Relaxed point defects in ZnSr2N2 (I4/mmm)

Each is one defect in a periodic cell, named by the atoms that it adds and removes. Nearby atoms may have rearranged, and its site needn't be the most stable one. Unless it was free, the lattice is the bulk crystal's, which may come from another functional.

C in place of one N atom (CN23Sr24Zn12, charge +1, atomic moments summing to 1.2 μB), relaxed in r2SCAN+rVV10:
60
Lattice="7.6689 -7.6689 0 9.5861 1.9172 -6.3701 9.5861 1.9172 6.3701" pbc="T T T"
Zn 13.421 -1.917 -6.364
C 17.251 -5.749 -4.592
N 13.419 -1.919 -4.536
Sr 15.282 -3.775 -4.344
Sr 11.561 -0.054 -4.345
Sr 13.428 -5.76 -2.003
Sr 9.602 -5.737 -2.014
Sr 5.747 -1.922 -1.989
Sr 9.582 -1.914 -2.001
Sr 13.425 -1.916 -1.98
Sr 17.258 -1.926 -2.002
Sr 21.102 -1.91 -1.989
Sr 13.412 1.92 -2.001
Sr 17.248 1.905 -2.014
Sr 9.591 1.919 -1.893
N 7.668 -3.848 -1.828
N 11.509 -3.836 -1.818
N 15.338 -3.837 -1.819
N 19.182 -3.826 -1.817
N 23.02 -3.837 -1.828
N 3.826 -0.002 -1.827
N 7.667 -0.006 -1.817
N 11.506 -0.004 -1.821
N 15.342 0.003 -1.818
N 19.176 0.006 -1.827
Zn 7.667 -3.855 -0.004
Zn 11.513 -3.835 0.003
Zn 15.329 -3.826 0.002
Zn 19.189 -3.815 0.004
Zn 23.029 -3.837 -0.004
Zn 3.814 0.002 -0.004
Zn 7.653 -0.02 0.004
Zn 11.516 -0.009 0.001
Zn 15.331 0 0.003
Zn 19.178 0.018 -0.004
N 7.667 -3.865 1.821
N 11.502 -3.837 1.829
N 15.336 -3.83 1.824
N 19.18 -3.826 1.826
N 23.041 -3.831 1.821
N 3.802 -0.002 1.822
N 7.658 -0.012 1.826
N 11.509 -0.002 1.822
N 15.335 0 1.829
N 19.178 0.034 1.822
Sr 13.436 -5.751 2.006
Sr 9.648 -5.691 2.025
Sr 5.756 -1.912 2.013
Sr 9.587 -1.903 2.007
Sr 13.419 -1.919 2.009
Sr 17.259 -1.926 2.006
Sr 21.081 -1.927 2.012
Sr 9.584 1.915 1.972
Sr 13.411 1.922 2.008
Sr 17.192 1.851 2.025
Sr 15.326 -3.825 4.35
Sr 11.516 -0.014 4.349
N 9.594 1.915 4.486
N 13.424 -1.916 4.559
Zn 9.587 1.918 6.277

C in place of one N atom (CN23Sr24Zn12, atomic moments summing to 0.6 μB), relaxed in r2SCAN+rVV10:
60
Lattice="7.6689 -7.6689 0 9.5861 1.9172 -6.3701 9.5861 1.9172 6.3701" pbc="T T T"
C 9.587 1.917 -4.624
N 13.421 -1.918 -4.547
Sr 15.33 -3.783 -4.361
Sr 11.516 -0.044 -4.36
Sr 9.584 -5.751 -2.013
Sr 13.434 -5.757 -2.015
Sr 5.748 -1.921 -2.003
Sr 9.588 -1.925 -2.006
Sr 13.427 -1.917 -2
Sr 17.257 -1.91 -2.006
Sr 21.101 -1.909 -2.004
Sr 13.41 1.922 -2.015
Sr 17.266 1.92 -2.013
Sr 9.593 1.916 -1.945
N 7.666 -3.833 -1.819
N 11.514 -3.835 -1.825
N 15.34 -3.829 -1.827
N 19.181 -3.82 -1.824
N 23.012 -3.833 -1.83
N 3.833 0.002 -1.83
N 7.668 -0.006 -1.822
N 11.508 -0.004 -1.828
N 15.335 0.009 -1.823
N 19.18 0.002 -1.819
Zn 3.837 -3.833 -0.003
Zn 7.666 -3.819 0.007
Zn 11.516 -3.831 -0.002
Zn 15.33 -3.826 -0.005
Zn 19.191 -3.818 -0.002
Zn 23.031 -3.838 -0.005
Zn 3.815 0.005 -0.005
Zn 7.656 -0.016 -0.001
Zn 11.517 -0.009 -0.005
Zn 15.331 -0.002 -0.001
Zn 19.181 -0.014 0.007
N 7.666 -3.784 1.834
N 11.505 -3.825 1.824
N 15.33 -3.833 1.816
N 19.19 -3.841 1.82
N 23.047 -3.841 1.82
N 19.183 -0.052 1.835
N 3.8 0.005 1.82
N 7.655 0.001 1.821
N 11.516 -0.001 1.816
N 15.34 -0.014 1.826
Sr 9.606 -5.691 2.011
Sr 13.426 -5.748 2.005
Sr 5.752 -1.904 2.012
Sr 9.587 -1.9 2.009
Sr 13.421 -1.916 2.007
Sr 17.26 -1.932 2.008
Sr 21.091 -1.933 2.01
Sr 9.586 1.917 1.96
Sr 13.422 1.916 2.005
Sr 17.239 1.855 2.011
Sr 15.35 -3.841 4.348
Sr 11.5 0.002 4.347
N 9.593 1.919 4.43
N 13.426 -1.915 4.546
Zn 9.589 1.918 6.252
